Relaxed structures from a DFT study of interstitial O near the interface of amorphous Al2O3 on amorphous InGa3Zn2O8

They can include metastable forms and reference structures, such as a clean host or a free molecule. Learned potentials proposed many of the starting structures, and made any amorphous part.

A periodic cell (Al52Ga30In10O159Zn20, charge +2), relaxed in r2SCAN:
271
Lattice="11 0 0 0 11 0 0 0 25.3497" pbc="T T T"
Ga 8.342 3.886 0.267
O 7.85 9.342 0.273
O 0.277 9.891 0.3
In 2.525 3.882 0.401
Zn 7.585 0.322 0.636
Zn 3.574 0.702 0.73
O 5.596 7.138 0.755
Ga 5.536 5.19 0.968
Ga 9.581 9.081 0.964
O 8.935 5.458 1.146
Ga 3.38 7.285 1.055
O 5.806 3.183 1.194
O 3.672 5.423 1.203
In 10.975 6.174 1.278
O 1.489 7.723 1.258
O 9.015 2.807 1.615
O 2.984 2.308 1.7
Zn 10.964 2.869 1.711
O 3.293 10.101 1.746
O 0.383 0.987 1.778
Zn 1.44 9.701 1.922
O 6.3 0.347 2.134
O 9.003 10.555 2.133
O 0.758 4.48 2.373
O 9.859 7.776 2.358
Ga 6.052 2.078 2.608
O 6.008 5.482 2.811
Zn 8.294 6.383 2.773
O 3.922 7.803 2.801
O 7.248 7.986 3.073
Ga 10.297 0.374 3.169
Zn 8.729 3.629 3.296
Ga 5.62 7.263 3.314
In 7.295 10.009 3.429
Ga 2.819 2.017 3.477
Ga 3.854 9.871 3.469
O 0.381 9.826 3.622
O 7.283 2.433 3.942
O 4.655 2.517 3.861
Zn 4.758 4.543 3.888
O 0.963 6.723 3.934
Ga 10.711 8.069 3.981
O 2.853 0.349 4.145
Ga 1.267 4.831 4.116
O 10.014 1.859 4.287
O 8.739 5.219 4.294
Zn 2.797 7.157 4.361
O 5.436 9.787 4.39
O 1.77 2.981 4.598
O 3.145 5.235 4.752
O 8.658 10.668 4.915
O 2.987 8.929 5.064
Zn 1.608 10.339 5.15
Ga 8.309 1.505 5.216
O 5.211 7.242 5.172
Ga 5.483 2.429 5.567
O 5.886 4.246 5.614
O 10.042 7.987 5.662
Zn 10.709 2.896 5.872
O 0.521 4.701 5.868
Ga 4.674 8.883 5.987
O 6.665 1.153 6.146
In 7.8 4.951 6.172
Zn 4.769 5.856 6.35
O 8.759 2.872 6.489
In 2.437 3.847 6.569
Zn 10.746 6.327 6.618
O 4.043 2.433 6.743
In 9.108 9.561 6.683
O 0.553 10.297 6.703
O 4.567 10.466 7.016
O 7.075 9.141 7.201
O 0.949 2.455 7.446
Ga 6.35 10.813 7.436
O 9.152 5.753 7.463
O 1.337 7.054 7.488
O 6.287 6.012 7.59
O 3.671 5.11 7.739
Zn 1.497 0.588 7.777
O 4.232 8.055 7.785
Ga 0.849 8.753 7.784
O 8.798 0.244 8.058
Ga 4.442 1.902 8.452
In 8.031 2.231 8.464
O 10.106 8.882 8.487
O 6.13 1.186 8.726
Zn 2.915 6.751 8.7
Ga 3.868 9.795 8.683
In 6.192 7.82 8.785
O 3.14 0.732 8.903
Ga 5.402 4.829 8.909
O 2.035 9.514 8.917
O 7.115 4.05 9.001
Ga 0.357 2.751 9.22
Zn 8.785 5.167 9.264
O 9.63 3.243 9.506
O 5.515 9.71 9.624
O 0.236 0.875 9.689
O 4.501 3.295 9.651
O 1.637 3.963 9.778
Ga 9.581 10.917 9.752
O 4.873 6.308 9.929
O 7.822 7.22 9.932
Ga 9.523 7.906 9.935
O 10.173 6.244 10.281
Zn 1.897 0.055 10.374
O 8.215 1.005 10.542
Zn 6.304 0.247 10.585
O 2.234 6.94 10.65
Ga 3.085 3.343 10.812
O 9.777 9.479 10.986
In 0.824 5.427 11.152
O 3.013 9.836 11.319
O 2.436 1.767 11.516
In 9.141 2.58 11.645
Zn 7.781 6.308 11.745
Ga 4.36 6.403 11.718
O 0.002 3.537 11.949
Ga 2.208 8.34 11.917
O 5.304 1.067 12.035
O 3.499 4.688 12.023
O 8.231 4.475 12.114
O 6.029 6.949 12.351
Zn 3.678 0.198 12.527
O 10.293 1.106 12.823
Ga 1.073 1.579 12.804
Ga 9.839 9.107 12.838
O 8.477 7.846 12.931
O 3.48 7.492 12.994
O 0.628 8.339 12.978
O 0.643 5.655 13.265
Ga 6.175 1.905 13.381
O 1.961 0.087 13.49
Ga 6.713 8.271 13.491
O 8.024 2.139 13.597
O 5.99 3.72 13.624
Al 0.069 4.065 13.666
Zn 4.106 4.163 13.75
O 6.572 10.068 13.733
Al 7.837 4.1 13.807
O 1.298 2.87 14.067
Al 0.721 7.067 14.263
O 9.725 10.038 14.416
Ga 9.456 0.959 14.577
O 9.563 4.031 14.575
O 7.523 5.623 14.75
Al 3.751 7.515 14.82
O 4.22 5.72 15.009
O 5.527 1.39 15.089
O 5.781 7.631 15.053
O 3.37 9.323 15.072
Al 2.013 10.497 15.124
O 2.101 6.805 15.274
O 10.348 7.302 15.308
Al 6.497 10.874 15.273
O 3.315 3.442 15.495
Al 5.904 5.794 15.581
Al 8.785 6.517 15.709
Al 1.49 2.52 15.84
O 8.089 0.388 15.891
O 10.572 1.906 15.893
Al 2.581 5.141 15.876
Al 9.975 9.017 15.921
O 2.337 0.965 16.037
O 0.701 9.681 16.04
O 0.884 4.29 16.127
O 8.294 8.244 16.07
Al 4.823 2.711 16.156
Al 9.893 3.584 16.375
O 5.874 4.133 16.443
O 5.766 9.841 16.472
Al 6.606 8.241 16.681
Al 4.1 9.405 16.695
O 8.179 2.88 16.938
O 9.058 5.201 16.907
O 4.118 7.691 16.992
O 6.757 6.388 17.123
Al 7.389 4.421 17.334
Al 8.065 1.22 17.463
O 2.721 5.332 17.62
O 4.414 1.964 17.662
O 2.98 10.219 17.671
O 1.635 2.538 17.805
Al 1.211 9.653 17.768
Al 2.784 1.05 17.923
Al 2.957 7.011 18.128
O 10.274 9.132 18.115
O 10.397 3.484 18.217
Al 1.256 4.357 18.202
O 1.497 7.991 18.242
O 6.639 0.625 18.328
O 6.882 8.556 18.412
O 9.432 0.813 18.517
O 0.211 5.779 18.54
O 0.98 0.213 18.611
Al 0.009 1.815 18.56
Al 9.557 5.09 18.909
Al 7.322 6.856 18.861
Al 10.841 7.476 18.924
O 7.62 4.808 19.053
O 9.075 6.912 19.057
Al 5.245 1.588 19.223
Al 6.468 10.093 19.346
Al 9.523 10.232 19.364
O 3.508 0.97 19.674
O 3.53 6.837 19.778
O 4.872 9.354 19.778
O 1.926 4.277 20.021
O 5.995 6.426 19.971
O 6.087 2.942 20.115
O 8.018 9.911 20.231
O 0.539 1.899 20.276
Al 1.055 0.148 20.491
Al 6.248 4.717 20.486
O 5.828 0.496 20.638
O 9.893 4.828 20.643
Al 4.961 7.777 20.641
O 2.219 9.762 20.621
O 0.267 7.512 20.677
Al 3.894 10.534 20.69
Al 3.012 5.483 20.759
O 10.509 10.308 20.796
Al 1.388 3.064 21.214
O 4.444 4.618 21.36
Al 6.762 1.875 21.474
Al 0.135 5.839 21.547
Al 1.829 8.2 21.56
O 6.409 8.201 21.684
O 8.435 2.62 21.886
O 1.883 6.285 21.88
O 3.692 8.149 21.937
Al 7.713 9.313 21.87
O 7.261 5.001 21.996
Al 8.958 4.357 22.093
O 2.76 2.474 22.241
O 1.071 0.408 22.284
O 0.507 4.023 22.385
O 7.737 0.589 22.473
O 3.936 10.929 22.504
Al 4.232 3.398 22.642
Al 10.687 10.205 22.63
O 9.22 8.994 22.743
O 5.742 2.484 22.825
O 9.848 5.987 22.818
O 6.945 10.508 23.041
Al 2.525 0.866 23.053
O 0.904 8.84 23.061
Al 8.799 1.788 23.495
Al 6.631 5.78 23.452
O 5.003 6.266 23.523
Al 4.222 7.79 23.547
Al 9.314 7.44 23.618
Al 5.247 10.701 23.654
O 10.097 0.585 23.939
O 9.36 3.637 23.965
Al 0.125 3.987 24.076
O 7.63 7.111 24.083
O 5.345 9.037 24.221
O 4.113 3.473 24.411
O 2.168 0.555 24.715
Al 5.779 2.59 24.738
O 2.895 7.923 24.677
O 7.592 1.938 24.844
O 6.717 4.573 24.816
Al 1.105 8.383 24.813
O 5.141 0.873 24.929
O 0.972 5.201 25.007
O 10.341 7.684 25.03
O 0.638 2.633 25.105
Al 6.632 8.18 25.129
Al 0.464 0.761 25.26

A periodic cell (Al52Ga30In10O159Zn20, charge +2), relaxed in r2SCAN:
271
Lattice="11 0 0 0 11 0 0 0 25.3497" pbc="T T T"
Ga 8.378 3.91 0.192
O 7.86 9.343 0.241
O 0.291 9.864 0.32
In 2.495 3.873 0.438
Zn 3.568 0.66 0.709
O 5.591 7.118 0.722
Zn 7.54 0.293 0.785
Ga 5.523 5.172 0.992
Ga 3.404 7.282 1.038
Ga 9.58 9.07 0.959
O 5.754 3.158 1.221
O 3.663 5.417 1.207
O 8.921 5.466 1.153
O 1.497 7.683 1.226
In 10.966 6.157 1.261
O 8.978 2.83 1.575
O 2.947 2.27 1.693
Zn 10.925 2.843 1.692
O 0.338 0.963 1.773
O 3.283 10.075 1.75
Zn 1.438 9.657 1.935
O 6.237 0.319 2.223
O 8.965 10.532 2.155
O 9.853 7.77 2.348
O 0.75 4.446 2.355
Ga 6.014 2.072 2.64
O 5.991 5.477 2.825
Zn 8.286 6.397 2.772
O 3.918 7.785 2.8
O 7.224 7.984 3.072
Ga 10.276 0.355 3.179
Zn 8.685 3.665 3.248
Ga 5.604 7.254 3.353
Ga 2.792 1.998 3.476
Ga 3.843 9.855 3.473
In 7.272 9.987 3.51
O 0.365 9.807 3.618
O 4.622 2.518 3.879
O 7.279 2.451 3.924
Zn 4.735 4.542 3.902
O 0.936 6.699 3.907
Ga 10.693 8.052 3.982
O 2.844 0.332 4.149
Ga 1.242 4.804 4.107
O 10.001 1.855 4.275
O 8.721 5.226 4.29
Zn 2.771 7.133 4.345
O 5.404 9.748 4.425
O 1.743 2.956 4.602
O 3.11 5.215 4.742
O 8.663 10.678 4.93
O 2.948 8.904 5.059
Zn 1.587 10.332 5.148
Ga 8.296 1.522 5.201
O 5.178 7.222 5.194
Ga 5.452 2.43 5.584
O 5.877 4.24 5.624
O 10.017 7.982 5.657
Zn 10.706 2.873 5.864
O 0.5 4.689 5.863
Ga 4.612 8.858 6.007
O 6.638 1.133 6.101
In 7.796 4.947 6.175
Zn 4.765 5.835 6.376
O 8.744 2.867 6.488
In 2.417 3.849 6.573
Zn 10.734 6.324 6.612
In 9.124 9.578 6.703
O 0.528 10.29 6.697
O 4.023 2.434 6.76
O 4.531 10.455 7.019
O 7.084 9.161 7.21
O 0.944 2.438 7.448
Ga 6.314 10.813 7.402
O 9.147 5.745 7.467
O 1.337 7.046 7.466
O 6.285 6.012 7.608
Zn 1.495 0.565 7.791
O 3.655 5.101 7.755
O 4.213 8.055 7.806
Ga 0.847 8.741 7.776
O 8.843 0.259 8.076
Ga 4.441 1.915 8.469
In 8.039 2.228 8.471
O 10.11 8.851 8.481
O 6.133 1.185 8.7
Zn 2.899 6.736 8.705
Ga 3.856 9.803 8.708
In 6.189 7.832 8.781
O 3.146 0.744 8.924
Ga 5.414 4.836 8.931
O 2.014 9.557 8.888
O 7.119 4.042 9.021
Ga 0.362 2.751 9.22
Zn 8.778 5.16 9.264
O 9.636 3.244 9.51
O 5.509 9.714 9.628
O 0.242 0.889 9.72
O 4.513 3.303 9.668
O 1.635 3.971 9.778
Ga 9.588 10.937 9.779
O 4.872 6.316 9.946
O 7.805 7.257 9.946
Ga 9.513 7.913 9.937
O 10.121 6.24 10.32
Zn 1.898 0.076 10.39
Zn 6.31 0.246 10.571
O 8.21 1.016 10.553
O 2.159 6.964 10.608
Ga 3.085 3.363 10.815
O 9.788 9.487 10.989
In 0.802 5.434 11.146
O 3.022 9.834 11.293
O 2.45 1.785 11.524
In 9.147 2.59 11.651
Zn 7.833 6.315 11.744
Ga 4.428 6.397 11.745
Ga 2.216 8.333 11.889
O 5.321 1.057 12.033
O 0.002 3.549 11.955
O 3.514 4.707 12.021
O 8.232 4.473 12.125
O 6.079 6.934 12.382
Zn 3.692 0.192 12.513
O 10.303 1.107 12.823
Ga 1.083 1.585 12.805
Ga 9.864 9.121 12.843
O 8.516 7.845 12.946
O 3.504 7.501 12.965
O 0.651 8.356 12.978
O 0.65 5.669 13.263
Ga 6.192 1.893 13.378
O 1.977 0.086 13.475
Ga 6.755 8.269 13.511
O 8.038 2.142 13.609
O 5.996 3.708 13.634
Al 0.078 4.08 13.671
Zn 4.115 4.164 13.741
O 6.6 10.066 13.745
Al 7.839 4.103 13.816
O 1.304 2.879 14.061
Al 0.738 7.082 14.258
O 9.731 10.046 14.425
Ga 9.466 0.966 14.58
O 9.57 4.055 14.582
O 7.528 5.623 14.768
Al 3.773 7.527 14.799
O 4.237 5.731 14.993
O 5.54 1.382 15.085
O 5.802 7.638 15.062
O 3.403 9.334 15.059
Al 2.035 10.501 15.111
O 2.125 6.822 15.258
O 10.371 7.31 15.311
Al 6.516 10.873 15.283
O 3.325 3.454 15.476
Al 5.91 5.806 15.594
Al 8.812 6.518 15.694
Al 1.493 2.536 15.83
O 8.101 0.399 15.904
O 10.577 1.926 15.888
Al 2.597 5.158 15.864
Al 9.989 9.022 15.93
O 2.332 0.978 16.017
O 0.722 9.685 16.021
Al 4.835 2.722 16.125
O 0.899 4.309 16.111
O 8.307 8.235 16.07
Al 9.898 3.596 16.377
O 5.878 4.14 16.447
O 5.795 9.841 16.493
Al 6.627 8.233 16.699
Al 4.124 9.408 16.69
O 8.185 2.899 16.945
O 9.065 5.216 16.916
O 4.146 7.697 16.988
O 6.748 6.388 17.154
Al 7.391 4.441 17.341
Al 8.075 1.24 17.47
O 4.404 1.97 17.619
O 2.747 5.344 17.608
O 2.99 10.237 17.636
Al 1.231 9.67 17.746
O 1.644 2.556 17.791
Al 2.774 1.059 17.9
Al 2.988 7.022 18.127
O 10.286 9.149 18.09
O 10.416 3.507 18.218
Al 1.284 4.375 18.196
O 1.53 8.013 18.219
O 6.639 0.643 18.332
O 6.938 8.556 18.431
O 9.457 0.833 18.499
O 0.24 5.808 18.49
O 0.997 0.228 18.594
Al 0.023 1.836 18.562
Al 9.589 5.116 18.877
Al 7.342 6.851 18.895
Al 10.877 7.499 18.903
O 9.104 6.931 19.043
O 7.628 4.817 19.066
Al 5.222 1.582 19.154
Al 6.478 10.077 19.327
Al 9.542 10.26 19.35
O 3.51 0.977 19.644
O 4.85 9.348 19.686
O 3.577 6.84 19.768
O 1.948 4.299 20.019
O 6.048 2.916 20.12
O 6.069 6.45 20.073
O 8.029 10.046 20.237
O 0.587 1.909 20.268
Al 1.085 0.166 20.483
Al 6.295 4.709 20.511
O 5.752 0.438 20.609
O 9.964 4.958 20.609
O 0.343 7.562 20.635
Al 4.991 7.814 20.641
O 2.248 9.79 20.616
Al 3.923 10.537 20.675
Al 3.051 5.496 20.756
O 10.544 10.307 20.77
Al 1.385 3.096 21.219
O 8.954 2.877 21.269
O 4.465 4.614 21.379
Al 6.502 1.789 21.454
Al 0.207 5.931 21.521
Al 1.879 8.214 21.537
O 6.346 8.49 21.669
O 8.255 1.796 21.914
O 1.942 6.305 21.885
O 3.712 8.194 21.92
Al 7.682 9.527 21.902
O 7.308 4.918 22.036
Al 9.088 4.497 22.136
O 1.084 0.397 22.291
O 2.746 2.482 22.259
O 0.493 4.069 22.375
O 4.003 10.953 22.507
Al 10.73 10.158 22.591
Al 4.194 3.429 22.678
O 9.89 6.126 22.732
O 9.187 9.052 22.716
O 5.707 2.491 22.852
O 0.917 8.812 23.047
O 7.118 10.941 22.962
Al 2.554 0.845 23.055
Al 6.651 5.734 23.47
O 5.056 6.322 23.455
Al 4.265 7.848 23.527
Al 8.453 1.089 23.575
Al 9.304 7.505 23.587
Al 5.402 10.734 23.608
O 10.029 0.384 23.927
O 9.305 3.841 23.9
Al 0.081 3.93 24.059
O 7.644 7.087 24.068
O 5.414 9.074 24.203
O 4.089 3.48 24.44
O 2.15 0.539 24.711
O 2.933 7.947 24.666
Al 5.744 2.581 24.787
O 6.68 4.534 24.837
Al 1.122 8.366 24.805
O 5.143 0.855 24.932
O 7.572 1.857 24.886
O 0.947 5.13 25.01
O 10.334 7.69 25.011
O 0.525 2.557 25.068
Al 6.645 8.161 25.114
Al 0.443 0.714 25.259

A periodic cell (Al52Ga30In10O159Zn20), relaxed in r2SCAN:
271
Lattice="11 0 0 0 11 0 0 0 25.3497" pbc="T T T"
O 7.846 9.368 0.223
Ga 8.359 3.941 0.258
O 0.262 9.891 0.291
In 2.546 3.887 0.379
Zn 7.522 0.312 0.722
Zn 3.555 0.677 0.686
O 5.589 7.201 0.697
Ga 9.563 9.086 0.932
Ga 5.542 5.24 0.961
Ga 3.421 7.333 0.995
O 3.682 5.461 1.126
O 5.768 3.198 1.199
O 8.913 5.505 1.184
O 1.499 7.716 1.186
In 10.962 6.186 1.252
O 8.979 2.854 1.632
O 2.958 2.298 1.667
Zn 10.931 2.869 1.69
O 3.266 10.093 1.725
O 0.331 0.983 1.756
Zn 1.417 9.685 1.906
O 8.956 10.552 2.139
O 6.25 0.357 2.204
O 0.734 4.476 2.348
O 9.856 7.806 2.332
Ga 6.029 2.11 2.616
O 5.984 5.522 2.8
Zn 8.287 6.418 2.801
O 3.908 7.808 2.774
O 7.234 8.005 3.119
Ga 10.263 0.381 3.157
Zn 8.692 3.692 3.299
Ga 5.597 7.297 3.346
Ga 3.827 9.865 3.448
Ga 2.806 2.025 3.454
In 7.266 10.019 3.489
O 0.359 9.838 3.602
O 7.263 2.468 3.947
O 4.63 2.553 3.858
Zn 4.753 4.586 3.906
O 0.931 6.727 3.888
Ga 10.692 8.081 3.97
O 2.848 0.353 4.121
Ga 1.238 4.818 4.087
O 9.992 1.862 4.283
O 8.703 5.251 4.335
Zn 2.777 7.139 4.331
O 5.391 9.754 4.397
O 1.734 2.949 4.581
O 3.084 5.211 4.679
O 8.648 10.687 4.934
O 2.924 8.923 5.035
Zn 1.581 10.366 5.126
Ga 8.294 1.53 5.212
O 5.117 7.222 5.169
Ga 5.475 2.457 5.557
O 5.885 4.268 5.624
O 10.011 8.003 5.644
O 0.503 4.696 5.836
Zn 10.696 2.899 5.868
Ga 4.586 8.855 5.983
O 6.631 1.14 6.1
In 7.794 4.989 6.238
Zn 4.782 5.854 6.416
O 8.744 2.862 6.509
In 2.427 3.862 6.532
Zn 10.73 6.33 6.595
O 4.035 2.439 6.733
In 9.116 9.584 6.704
O 0.527 10.299 6.683
O 4.516 10.45 6.997
O 7.078 9.171 7.207
O 0.949 2.448 7.445
Ga 6.294 10.816 7.386
O 9.183 5.739 7.508
O 1.337 7.053 7.451
O 6.298 6.019 7.651
Zn 1.498 0.571 7.77
O 3.623 5.091 7.755
O 4.198 8.052 7.801
Ga 0.844 8.74 7.754
O 8.852 0.255 8.097
Ga 4.435 1.929 8.448
In 8.038 2.22 8.495
O 10.112 8.837 8.474
O 6.12 1.178 8.694
Zn 2.868 6.703 8.709
Ga 3.848 9.792 8.686
In 6.174 7.832 8.776
O 3.144 0.746 8.898
Ga 5.441 4.837 8.948
O 2.005 9.561 8.872
O 7.122 4.005 9.073
Ga 0.369 2.737 9.214
Zn 8.774 5.127 9.273
O 9.652 3.229 9.544
O 5.489 9.718 9.621
O 0.244 0.879 9.722
O 4.498 3.301 9.663
O 1.609 3.956 9.83
Ga 9.585 10.941 9.805
Ga 9.503 7.91 9.928
O 4.859 6.306 9.969
O 7.774 7.338 9.988
Zn 1.905 0.049 10.366
O 10.045 6.232 10.404
Zn 6.302 0.248 10.56
O 8.205 1.017 10.572
O 2.083 6.929 10.604
Ga 3.08 3.347 10.827
O 9.8 9.479 10.995
In 0.737 5.393 11.199
O 3.012 9.795 11.281
O 2.453 1.742 11.503
In 9.163 2.599 11.686
Zn 7.868 6.313 11.736
Ga 4.461 6.36 11.773
Ga 2.206 8.29 11.875
O 3.548 4.672 12.041
O 5.326 1.029 12.051
O 10.992 3.541 12.074
O 8.19 4.456 12.137
O 6.101 6.886 12.428
Zn 3.69 0.156 12.498
O 10.297 1.034 12.807
Ga 1.073 1.524 12.777
Ga 9.87 9.116 12.852
O 3.51 7.48 12.962
O 8.526 7.834 12.977
O 0.648 8.34 12.986
O 0.691 5.652 13.298
Ga 6.199 1.852 13.407
O 1.991 0.033 13.475
O 8.044 2.107 13.62
Ga 6.764 8.229 13.551
O 5.997 3.661 13.689
Zn 4.121 4.126 13.765
Al 7.828 4.096 13.83
O 6.572 10.025 13.77
Al 0.172 4.069 13.851
O 1.393 2.782 14.017
Al 0.745 7.078 14.271
O 9.725 10.016 14.453
Ga 9.452 0.932 14.579
O 9.541 4.043 14.591
O 7.505 5.607 14.804
Al 3.783 7.513 14.801
O 4.229 5.711 15.002
O 5.526 1.35 15.115
O 5.8 7.62 15.108
O 3.448 9.309 15.094
Al 2.075 10.47 15.12
O 2.133 6.836 15.273
O 10.376 7.274 15.328
Al 6.483 10.827 15.308
O 3.332 3.436 15.507
Al 5.893 5.809 15.646
Al 8.817 6.48 15.709
Al 1.526 2.519 15.79
O 0.867 4.305 15.835
Al 2.566 5.146 15.842
O 8.066 0.377 15.897
O 10.577 1.92 15.853
O 2.345 0.961 16.018
Al 10.005 8.984 15.954
O 0.749 9.639 16
O 8.319 8.2 16.092
Al 4.84 2.706 16.159
Al 9.844 3.562 16.372
O 5.856 4.143 16.495
O 5.804 9.791 16.541
Al 6.674 8.222 16.773
Al 4.137 9.343 16.756
O 9.042 5.185 16.934
O 8.147 2.868 16.96
O 4.121 7.631 17.03
O 6.735 6.394 17.213
Al 7.379 4.425 17.374
Al 8.012 1.199 17.471
O 2.662 5.289 17.594
O 2.968 10.214 17.613
O 4.41 1.949 17.654
O 1.641 2.569 17.746
Al 1.246 9.615 17.725
Al 2.787 1.038 17.883
O 10.279 9.094 18.028
Al 2.948 6.957 18.146
O 10.419 3.476 18.176
O 1.502 7.961 18.228
Al 1.288 4.334 18.337
O 6.615 0.585 18.366
O 9.49 0.806 18.354
Al 0.027 1.809 18.486
O 7.012 8.563 18.518
O 0.969 0.189 18.552
O 0.22 5.732 18.561
Al 10.861 7.43 18.943
Al 9.569 5.056 18.96
Al 7.357 6.826 18.967
O 7.612 4.782 19.096
O 9.105 6.869 19.105
Al 5.224 1.538 19.21
Al 9.667 10.289 19.237
O 4.711 9.314 19.543
Al 6.383 9.998 19.459
O 3.454 0.948 19.648
O 3.544 6.758 19.776
O 6.111 2.852 20.127
O 1.953 4.243 20.077
O 6.049 6.426 20.105
O 0.556 1.887 20.21
O 8.098 10.254 20.193
Al 1.102 0.144 20.441
Al 6.253 4.662 20.533
O 5.7 0.375 20.628
Al 4.962 7.818 20.564
O 2.215 9.748 20.599
O 9.898 4.694 20.678
O 0.322 7.475 20.656
O 10.593 10.22 20.696
Al 3.889 10.485 20.665
O 8.342 0.652 20.824
Al 3.043 5.46 20.841
Al 1.359 3.017 21.244
O 6.408 8.747 21.302
Al 6.797 1.699 21.413
O 4.476 4.538 21.363
Al 0.158 5.825 21.53
Al 1.834 8.153 21.522
O 1.917 6.244 21.949
O 3.715 8.207 21.858
Al 7.698 9.664 21.945
O 7.282 4.907 22.03
O 8.35 2.468 22.134
O 1.053 0.42 22.241
O 2.751 2.424 22.234
Al 8.98 4.262 22.19
O 0.492 3.975 22.415
Al 10.714 10.181 22.547
O 3.958 10.918 22.504
Al 4.253 3.29 22.608
O 9.87 6.072 22.728
O 9.184 9.076 22.683
O 5.729 2.334 22.801
O 7.153 0.065 22.979
Al 2.524 0.808 23.035
O 0.902 8.835 23.025
Al 6.646 5.766 23.439
O 5.081 6.403 23.376
Al 8.513 1.345 23.504
Al 9.321 7.49 23.529
Al 4.264 7.902 23.477
Al 5.412 10.842 23.55
O 10.022 0.465 23.887
O 9.341 3.9 24.017
O 7.639 7.143 23.993
Al 0.1 3.981 24.099
O 5.469 9.132 24.063
O 4.131 3.458 24.371
O 2.946 8.024 24.632
O 2.123 0.539 24.692
Al 5.77 2.582 24.76
O 6.688 4.599 24.832
Al 1.112 8.395 24.778
O 7.585 1.926 24.907
O 5.155 0.861 24.955
O 0.992 5.176 25.016
O 10.323 7.707 24.979
Al 6.637 8.205 25.045
O 0.561 2.595 25.088
Al 0.419 0.746 25.237
